Relaxed structures: F-43m ScAuSn(100) on R-3m NaTlO2(10-14)

2 cells of ScAuSn(100) on 2 of NaTlO2(10-14), with [001] along [20-2-1]; the film is strained by +4.1% and +3.2% in the plane and −3.3% along its normal. The learned potential PET-MAD placed the film on the substrate, for up to three pairs of terminations. DFT then relaxed up to 6 Å on each side of the interface, with the rest of the substrate held and the rest of the film rigid, and the same atoms of each slab alone.

The interface (14 Au, 20 Na, 40 O, 14 Sc, 14 Sn and 20 Tl atoms), relaxed in r2SCAN+rVV10:
122
Lattice="0 6.6583 0 -6.7131 0 0 0 0 57.6" pbc="T T F"
Na -5.032 4.779 6.691
Na -1.676 4.779 6.691
O -6.706 6.567 6.661
O -3.349 6.567 6.661
Tl -5.031 1.352 6.773
Tl -1.675 1.352 6.773
O -3.363 2.926 6.778
O -0.007 2.926 6.778
O -5.035 1.545 9.081
O -1.679 1.545 9.081
Tl -3.357 3.103 9.103
Tl 0 3.103 9.103
Na -3.357 6.441 9.12
Na -0.001 6.441 9.12
O -5.036 4.68 9.155
O -1.679 4.68 9.155
O -3.357 3.227 11.404
O 0 3.227 11.404
Na -5.035 1.472 11.469
Na -1.678 1.472 11.469
Tl -5.035 4.801 11.469
Tl -1.678 4.801 11.469
O -3.357 6.375 11.534
O 0 6.375 11.534
Na -3.357 3.164 13.832
Na 0 3.164 13.832
O -5.035 4.919 13.767
O -1.678 4.919 13.767
Tl -3.357 6.493 13.832
Tl 0 6.493 13.832
O -5.035 1.409 13.897
O -1.678 1.409 13.897
O -3.357 6.612 16.131
O 0 6.612 16.131
Tl -5.035 1.527 16.196
Tl -1.678 1.527 16.196
Na -5.035 4.856 16.196
Na -1.678 4.856 16.196
O -3.357 3.101 16.261
O 0 3.101 16.261
O -5.035 1.645 18.495
O -1.678 1.645 18.495
Tl -3.357 3.219 18.559
Tl 0 3.219 18.559
O -5.035 4.793 18.624
O -1.678 4.793 18.624
Na -3.357 6.548 18.559
Na 0 6.548 18.559
Na -5.035 1.582 20.923
Na -1.678 1.582 20.923
O -3.357 3.337 20.858
O 0 3.337 20.858
Tl -5.035 4.911 20.923
Tl -1.678 4.911 20.923
O -3.357 6.485 20.988
O 0 6.485 20.988
O -5.035 5.029 23.222
O -1.678 5.029 23.222
Na -3.357 3.274 23.287
Na 0 3.274 23.287
Tl -3.357 6.603 23.287
Tl 0 6.603 23.287
O -5.035 1.519 23.352
O -1.678 1.519 23.352
O -6.689 0.035 25.529
Na -5.007 4.898 25.524
O -3.381 0.035 25.619
Tl -5.019 1.659 25.648
Tl -1.687 1.624 25.665
O -6.71 3.189 25.664
Na -1.686 4.9 25.664
O -3.359 3.181 25.976
Na -6.667 6.534 27.773
O -5.256 1.816 27.907
O -1.635 1.487 27.961
Tl -0.005 3.29 28.023
O -1.407 4.767 28.021
Na -3.248 6.432 28.107
Tl -3.269 3.128 28.45
O -5.232 5.559 29.188
Au -0.887 1.074 30.153
Sc -5.51 5.724 30.95
Sn -5.744 2.568 31.417
Sc -2.596 2.801 31.383
Sn -2.385 5.874 31.423
Au -4.059 0.902 32.944
Au -0.682 4.247 32.953
Sn -5.737 5.912 34.44
Sc -5.724 2.584 34.511
Sn -2.372 2.573 34.483
Sc -2.378 5.908 34.507
Au -0.695 0.917 36.046
Au -4.052 4.246 36.046
Sn -5.73 2.581 37.605
Sc -2.373 2.581 37.605
Sc -5.73 5.911 37.605
Sn -2.373 5.911 37.605
Au -4.052 0.917 39.164
Au -0.695 4.246 39.164
Sc -5.73 2.581 40.723
Sn -2.373 2.581 40.723
Sn -5.73 5.911 40.723
Sc -2.373 5.911 40.723
Au -0.695 0.917 42.282
Au -4.052 4.246 42.282
Sn -5.73 2.581 43.842
Sc -2.373 2.581 43.842
Sc -5.73 5.911 43.842
Sn -2.373 5.911 43.842
Au -4.052 0.917 45.401
Au -0.695 4.246 45.401
Sn -2.372 2.582 46.931
Sn -5.731 5.912 46.931
Sc -5.722 2.575 46.959
Sc -2.378 5.92 46.96
Au -0.694 0.921 48.495
Au -4.052 4.248 48.488
Sc -2.54 2.42 49.961
Sc -5.557 6.078 49.959
Sn -5.598 2.457 50.207
Sn -2.504 6.04 50.206
Au -0.692 4.25 50.988

The strained slab of F-43m ScAuSn(100) alone (14 Au, 14 Sc and 14 Sn atoms), relaxed in r2SCAN+rVV10:
42
Lattice="0 6.6583 0 -6.7131 0 0 0 0 33.6" pbc="T T F"
Au -0.682 0.857 6.567
Sn -5.588 2.639 7.346
Sn -2.486 5.733 7.347
Sc -2.565 2.72 7.533
Sc -5.509 5.654 7.533
Au -4.037 0.858 9.048
Au -0.679 4.186 9.037
Sc -5.709 2.53 10.553
Sn -2.353 2.519 10.583
Sc -2.364 5.843 10.553
Sn -5.719 5.853 10.583
Au -0.679 0.857 12.123
Au -4.036 4.186 12.123
Sn -5.714 2.522 13.682
Sc -2.358 2.522 13.682
Sc -5.714 5.851 13.682
Sn -2.358 5.851 13.682
Au -4.036 0.857 15.241
Au -0.679 4.186 15.241
Sc -5.714 2.522 16.8
Sn -2.358 2.522 16.8
Sn -5.714 5.851 16.8
Sc -2.358 5.851 16.8
Au -0.679 0.857 18.36
Au -4.036 4.186 18.36
Sn -5.714 2.522 19.919
Sc -2.358 2.522 19.919
Sc -5.714 5.851 19.919
Sn -2.358 5.851 19.919
Au -4.036 0.857 21.478
Au -0.679 4.186 21.478
Sc -5.707 2.515 23.036
Sn -2.357 2.522 23.008
Sn -5.715 5.852 23.008
Sc -2.363 5.861 23.037
Au -0.678 0.861 24.572
Au -4.036 4.188 24.565
Sc -2.525 2.36 26.038
Sc -5.541 6.018 26.036
Sn -5.583 2.397 26.284
Sn -2.489 5.98 26.283
Au -0.676 4.19 27.065
